Relaxed point defects in Li2SiS2Te (Cmc21)

Each is one defect in a periodic cell, named by the atoms that it adds and removes. Nearby atoms may have rearranged, and its site needn't be the most stable one. Unless it was free, the lattice is the bulk crystal's, which may come from another functional.

Li in place of one Te atom (Li17S16Si8Te7, charge -1), loosely relaxed in r2SCAN:
48
Lattice="0 7.0531 -6.6254 0 7.0531 6.6254 11.6728 0 0" pbc="T T T"
Te 5.835 8.226 -4.224
Te 11.668 4.755 -4.127
S 1.817 8.254 -4.138
S 9.854 8.255 -4.139
S 4.04 4.829 -3.995
S 7.626 4.829 -3.992
Si 5.833 5.771 -3.505
Si 11.671 9.047 -3.277
Li 3.542 9.609 -3.177
Li 8.131 9.605 -3.168
Li 2.152 6.146 -3.078
Li 9.514 6.147 -3.078
Te 0.006 2.513 -0.86
Te 5.832 5.956 -0.92
Te 5.836 13.013 -0.934
S 4.031 2.273 -0.688
S 7.64 2.275 -0.685
Li 0.086 8.981 -0.734
S 4.026 9.333 -0.715
S 7.637 9.342 -0.713
S 1.749 12.723 -0.681
S 9.93 12.719 -0.686
S 1.747 5.997 -0.641
S 9.904 5.968 -0.645
Si 5.836 1.353 -0.179
Si 5.834 8.417 -0.222
Si 0.003 11.513 -0.178
Si 11.668 4.961 -0.053
Li 2.113 0.845 0.157
Li 9.567 0.847 0.153
Li 3.568 4.517 0.195
Li 8.085 4.516 0.207
Li 3.626 11.608 0.218
Li 8.051 11.612 0.223
Li 8.942 7.761 0.631
Li 2.802 7.714 0.681
Te -0.001 4.584 2.439
Te 5.83 8.243 2.38
S 4.016 4.887 2.586
S 7.643 4.875 2.594
S 1.768 8.393 2.702
S 9.897 8.393 2.705
Si 5.833 5.777 3.114
Si 11.669 9.424 3.214
Li 2.029 6.079 3.623
Li 9.639 6.075 3.617
Li 3.632 9.672 3.573
Li 8.031 9.672 3.575

Li in place of one Te atom (Li17S16Si8Te7, charge +2, atomic moments summing to 0.5 μB), loosely relaxed in r2SCAN:
48
Lattice="0 7.0531 -6.6254 0 7.0531 6.6254 11.6728 0 0" pbc="T T T"
Si 0.005 9.255 -4.467
Te 5.85 8.2 -4.248
Te 0.003 4.745 -4.038
S 4.077 4.77 -4.039
S 7.612 4.769 -4.037
S 1.751 8.337 -3.757
S 9.937 8.348 -3.731
Si 5.844 5.746 -3.515
Li 2.34 5.997 -3.083
Li 9.344 6.002 -3.076
Li 3.731 9.723 -3.134
Li 7.954 9.733 -3.119
Li 0.009 7.32 -2.09
Te 5.838 13.041 -0.968
Te 5.845 5.972 -0.947
S 4.036 9.342 -0.752
S 4.032 2.315 -0.668
S 7.64 2.318 -0.667
S 1.745 5.948 -0.706
S 9.942 5.95 -0.701
S 7.647 9.346 -0.743
Te 11.664 2.441 -0.575
S 1.815 12.82 -0.626
S 9.864 12.855 -0.614
Si 5.836 1.377 -0.195
Si 5.841 8.424 -0.227
Si 0.007 4.966 -0.042
Li 3.689 4.572 0.182
Li 8.003 4.57 0.188
Li 3.777 11.532 0.235
Li 7.91 11.54 0.235
Si 0.004 12.556 0.256
Li 2.463 0.905 0.479
Li 9.167 0.9 0.531
Li 2.566 7.895 0.506
Li 9.113 7.892 0.506
Te 5.844 8.248 2.349
Te 0.011 4.722 2.467
S 4.04 4.889 2.57
S 7.654 4.893 2.577
S 1.801 8.367 2.732
S 9.885 8.367 2.726
Si 5.845 5.818 3.084
Si 0.006 9.267 3.242
Li 2.234 6.142 3.595
Li 9.465 6.145 3.6
Li 3.71 9.64 3.583
Li 7.979 9.638 3.585

Li in place of one Si atom (Li17S16Si7Te8, charge -3), loosely relaxed in r2SCAN:
48
Lattice="0 7.0531 -6.6254 0 7.0531 6.6254 11.6728 0 0" pbc="T T T"
Te 11.67 4.756 -4.22
Te 5.839 8.183 -4.203
S 2.071 8.146 -4.134
S 9.606 8.136 -4.141
S 4.07 4.727 -3.987
S 7.595 4.723 -3.985
Li -0.001 8.946 -3.746
Si 5.834 5.73 -3.501
Li 2.224 6.135 -3.141
Li 9.443 6.13 -3.141
Li 3.536 9.511 -3.1
Li 8.153 9.508 -3.097
Te 0.001 2.497 -0.934
Te 5.837 5.939 -0.907
Te 0.002 9.511 -0.943
Te 5.836 13.003 -0.877
S 1.777 12.847 -0.755
S 9.894 12.844 -0.764
S 4.06 2.294 -0.7
S 7.613 2.296 -0.697
S 1.808 5.861 -0.731
S 9.863 5.858 -0.733
S 4.052 9.345 -0.655
S 7.624 9.348 -0.652
Si 5.839 8.396 -0.163
Si -0.001 11.847 -0.197
Si 5.836 1.356 -0.137
Si -0.001 4.969 -0.109
Li 9.508 0.941 0.245
Li 2.038 8.124 0.196
Li 9.639 8.123 0.193
Li 3.593 11.612 0.239
Li 8.081 11.615 0.242
Li 2.17 0.944 0.253
Li 3.551 4.505 0.286
Li 8.124 4.503 0.29
Te 0 4.619 2.313
Te 5.839 8.175 2.426
S 1.796 8.386 2.62
S 9.876 8.389 2.618
S 4.04 4.798 2.671
S 7.63 4.793 2.674
Si 0 9.366 3.137
Si 5.836 5.728 3.166
Li 9.673 6.075 3.445
Li 1.999 6.075 3.452
Li 3.661 9.583 3.559
Li 8.013 9.583 3.563

Li in place of one Si atom (Li17S16Si7Te8, charge -2, atomic moments summing to 0.6 μB), loosely relaxed in r2SCAN:
48
Lattice="0 7.0531 -6.6254 0 7.0531 6.6254 11.6728 0 0" pbc="T T T"
Te 0.001 4.734 -4.244
Te 5.835 8.172 -4.227
S 9.376 8.149 -4.149
S 2.288 8.157 -4.119
S 4.073 4.72 -3.982
S 7.6 4.719 -3.982
Li 11.661 8.891 -3.778
Si 5.837 5.694 -3.47
Li 2.242 6.092 -3.123
Li 9.433 6.094 -3.13
Li 3.486 9.717 -2.966
Li 8.206 9.715 -2.969
Te 0.019 9.472 -0.976
Te 11.665 2.466 -0.929
Te 5.838 5.954 -0.889
Te 5.838 13.007 -0.882
S 9.9 12.817 -0.764
S 4.051 2.303 -0.71
S 7.608 2.308 -0.715
S 1.795 5.858 -0.735
S 9.869 5.857 -0.738
S 1.779 12.832 -0.749
S 4.048 9.353 -0.622
S 7.636 9.356 -0.623
Si 5.832 1.361 -0.194
Si 5.843 8.41 -0.15
Si 0.005 11.815 -0.221
Si 11.668 4.949 -0.128
Li 2.199 0.939 0.214
Li 9.456 0.925 0.188
Li 2.049 8.102 0.214
Li 9.645 8.108 0.199
Li 3.609 11.611 0.249
Li 3.559 4.523 0.268
Li 8.111 4.521 0.27
Li 8.069 11.612 0.251
Te 0 4.547 2.294
Te 5.84 8.193 2.426
S 4.039 4.833 2.649
S 7.629 4.826 2.65
S 1.787 8.36 2.628
S 9.885 8.363 2.618
Si 0 9.338 3.139
Si 5.836 5.757 3.161
Li 9.687 6.057 3.44
Li 1.984 6.056 3.453
Li 3.653 9.567 3.546
Li 8.022 9.568 3.544

Si in place of one S atom (Li16S15Si9Te8, charge -2), loosely relaxed in r2SCAN:
48
Lattice="0 7.0531 -6.6254 0 7.0531 6.6254 11.6728 0 0" pbc="T T T"
Te 0.434 5.455 -4.171
Si 1.584 7.817 -4.156
Te 5.806 8.124 -4.217
S 4.237 4.657 -4.006
S 7.801 4.776 -3.934
S 9.519 8.415 -3.901
Si 5.978 5.677 -3.487
Si 11.491 9.075 -3.539
Li 9.653 6.162 -3.064
Li 3.524 9.333 -3.074
Li 7.807 9.687 -2.964
Li 2.717 6.014 -2.676
Te 11.6 2.483 -1.044
Te 5.844 5.928 -0.896
S 1.891 12.887 -0.904
Te 5.878 12.976 -0.873
Te 11.661 9.616 -0.848
S 4.066 2.271 -0.713
S 7.621 2.284 -0.666
S 9.934 5.853 -0.662
S 4.003 9.303 -0.67
S 7.576 9.351 -0.587
S 9.934 12.98 -0.643
S 1.859 5.739 -0.479
Si 5.843 1.325 -0.167
Li 2.066 1.011 -0.073
Si 0.004 4.795 -0.124
Si 5.791 8.383 -0.123
Si 0.109 12.095 -0.097
Li 8.098 4.534 0.248
Li 3.611 11.607 0.213
Li 9.589 1.074 0.315
Li 3.678 4.423 0.338
Li 2.041 8.063 0.256
Li 9.564 8.08 0.269
Li 8.16 11.612 0.277
Te 11.642 4.531 2.413
Te 5.699 8.12 2.447
S 7.646 4.803 2.649
S 9.702 8.17 2.633
S 1.66 8.268 2.593
S 4.083 4.639 2.704
Si 11.477 9.427 2.805
Si 5.831 5.678 3.174
Li 2.108 6.035 3.352
Li 3.459 9.516 3.523
Li 7.978 9.506 3.531
Li 9.596 6.032 3.583

Si in place of one Te atom (Li16S16Si9Te7, charge -2), loosely relaxed in r2SCAN:
48
Lattice="0 7.0531 -6.6254 0 7.0531 6.6254 11.6728 0 0" pbc="T T T"
Te 0.006 4.625 -4.31
Te 5.832 8.198 -4.169
S 4.043 4.79 -3.987
S 7.64 4.791 -3.984
S 1.752 8.295 -4.005
S 9.913 8.306 -4.002
Si 5.841 5.727 -3.475
Si 0.001 9.253 -3.205
Li 2.097 6.089 -3.106
Li 9.588 6.093 -3.111
Li 3.497 9.581 -2.987
Li 8.15 9.574 -2.998
Te 0.007 2.429 -0.935
Te 5.844 5.909 -0.896
Si 0.034 9.516 -0.922
Te 5.837 12.948 -0.865
S 4.05 2.257 -0.657
S 1.804 5.805 -0.697
S 9.877 5.801 -0.7
S 1.761 12.917 -0.716
S 9.92 12.903 -0.726
S 7.636 2.254 -0.649
S 4.031 9.289 -0.629
S 7.664 9.293 -0.626
Si 0.007 11.716 -0.371
Si 0.005 4.87 -0.163
Si 5.841 1.309 -0.135
Si 5.849 8.373 -0.144
Li 9.764 8.151 0.134
Li 1.949 8.146 0.152
Li 3.512 11.55 0.212
Li 8.166 11.552 0.215
Li 2.104 0.977 0.262
Li 9.588 0.967 0.259
Li 3.633 4.518 0.263
Li 8.051 4.515 0.266
Te 0.005 4.622 2.367
Te 5.843 8.161 2.457
S 1.797 8.314 2.616
S 9.882 8.321 2.607
S 4.043 4.768 2.671
S 7.635 4.765 2.674
Si 0.004 9.29 3.102
Si 5.84 5.705 3.182
Li 2.106 6.073 3.544
Li 9.574 6.076 3.534
Li 3.639 9.589 3.556
Li 8.042 9.59 3.561

Si in place of one Te atom (Li16S16Si9Te7, charge -1, atomic moments summing to 0.4 μB), loosely relaxed in r2SCAN:
48
Lattice="0 7.0531 -6.6254 0 7.0531 6.6254 11.6728 0 0" pbc="T T T"
Te 0.008 4.641 -4.303
Te 5.839 8.198 -4.191
S 4.046 4.791 -3.978
S 7.635 4.791 -3.977
S 1.78 8.341 -3.964
S 9.897 8.346 -3.965
Si 5.841 5.735 -3.471
Si 0.004 9.3 -3.297
Li 2.121 6.096 -3.108
Li 9.564 6.096 -3.112
Li 3.628 9.588 -3.036
Li 8.048 9.587 -3.035
Si 0.014 9.521 -0.96
Te 0.005 2.405 -0.919
Te 5.842 5.918 -0.893
Te 5.841 12.966 -0.888
S 4.048 2.253 -0.655
S 7.634 2.254 -0.651
S 1.803 5.784 -0.714
S 9.881 5.782 -0.717
S 9.892 12.849 -0.709
S 1.789 12.853 -0.704
S 4.038 9.297 -0.64
S 7.646 9.3 -0.638
Si 0.005 11.764 -0.323
Si 0.005 4.85 -0.18
Si 5.841 1.308 -0.144
Si 5.842 8.365 -0.137
Li 1.983 8.054 0.197
Li 9.705 8.053 0.191
Li 3.619 11.564 0.235
Li 8.064 11.565 0.237
Li 2.136 0.958 0.276
Li 9.548 0.955 0.274
Li 3.644 4.509 0.255
Li 8.042 4.509 0.259
Te 0.005 4.667 2.368
Te 5.843 8.175 2.44
S 1.799 8.32 2.618
S 9.883 8.324 2.613
S 4.048 4.782 2.656
S 7.632 4.779 2.659
Si 0.005 9.286 3.116
Si 5.841 5.724 3.168
Li 2.138 6.079 3.543
Li 9.545 6.08 3.537
Li 3.647 9.598 3.565
Li 8.038 9.598 3.569

Si in place of one Li atom (Li15S16Si9Te8, charge +3), relaxed in r2SCAN:
48
Lattice="0 7.0531 -6.6254 0 7.0531 6.6254 11.6728 0 0" pbc="T T T"
S 1.775 8.392 -4.279
Te 0.047 4.67 -4.185
Te 5.826 8.128 -4.157
S 4.096 4.741 -3.971
S 7.694 4.82 -3.995
S 9.867 8.425 -4.003
Si 11.594 9.455 -3.576
Si 5.886 5.681 -3.431
Li 2.294 6.051 -3.143
Li 9.5 6.142 -3.079
Li 3.803 9.671 -3.065
Li 7.968 9.667 -3.027
Te 0.283 9.66 -1.013
Te 11.56 2.42 -0.874
Te 5.873 5.915 -0.875
Te 5.811 12.903 -0.906
S 1.818 5.824 -0.773
S 7.246 2.341 -0.738
S 9.879 5.694 -0.717
S 4.094 9.276 -0.717
S 7.688 9.289 -0.675
S 9.857 12.939 -0.682
S 3.692 2.077 -0.57
S 1.825 13.197 -0.521
Si 5.893 8.356 -0.159
Si 0.049 4.972 -0.132
Si 11.604 12.04 -0.095
Si 5.707 1.137 -0.049
Si 1.885 1.148 0.177
Li 3.667 4.597 0.234
Li 9.566 8.001 0.181
Li 9.114 0.991 0.303
Li 7.953 4.494 0.296
Li 2.36 7.956 0.281
Li 3.804 11.443 0.307
Li 8.024 11.504 0.265
Te 0.087 4.814 2.421
Te 5.84 8.165 2.419
S 4.06 4.793 2.602
S 1.829 8.316 2.627
S 9.881 8.38 2.622
S 7.661 4.801 2.654
Si 0.032 9.234 3.037
Si 5.86 5.735 3.118
Li 9.467 6.136 3.525
Li 3.681 9.595 3.494
Li 7.932 9.638 3.507
Li 2.35 6.151 3.571

Si in place of one Li atom (Li15S16Si9Te8, charge +2, atomic moments summing to 0.6 μB), relaxed in r2SCAN:
48
Lattice="0 7.0531 -6.6254 0 7.0531 6.6254 11.6728 0 0" pbc="T T T"
Te 0.02 4.638 -4.171
Te 5.791 8.188 -4.204
S 1.737 8.38 -4.21
S 4.06 4.805 -4.01
S 7.654 4.843 -4.019
S 9.819 8.38 -4.011
Si 5.854 5.737 -3.477
Si 11.566 9.366 -3.521
Li 2.231 6.074 -3.128
Li 9.492 6.112 -3.064
Li 3.705 9.657 -3.088
Li 7.944 9.658 -3.049
Te 0.13 9.511 -0.957
Te 5.885 5.956 -0.91
Te 5.752 13.005 -0.91
Te 0.041 2.354 -0.824
S 3.928 2.328 -0.677
S 7.482 2.316 -0.728
S 9.911 5.668 -0.696
S 1.827 5.811 -0.728
S 4.072 9.324 -0.719
S 7.676 9.308 -0.677
S 9.799 12.851 -0.665
S 1.72 13.025 -0.563
Si 5.87 8.392 -0.177
Si 5.781 1.288 -0.122
Si 0.071 4.905 -0.1
Si 11.56 11.929 -0.109
Si 2.137 1.072 0.203
Li 3.714 4.655 0.248
Li 9.539 7.982 0.225
Li 7.928 11.538 0.234
Li 9.309 0.956 0.263
Li 7.98 4.497 0.288
Li 2.29 8.009 0.256
Li 3.68 11.535 0.257
Te 5.851 8.191 2.4
Te 0.049 4.741 2.457
S 4.044 4.814 2.617
S 1.854 8.304 2.64
S 7.633 4.819 2.653
S 9.907 8.35 2.67
Si 5.838 5.761 3.132
Si 0.058 9.223 3.104
Li 3.704 9.64 3.457
Li 7.976 9.66 3.502
Li 2.272 6.111 3.591
Li 9.472 6.108 3.557
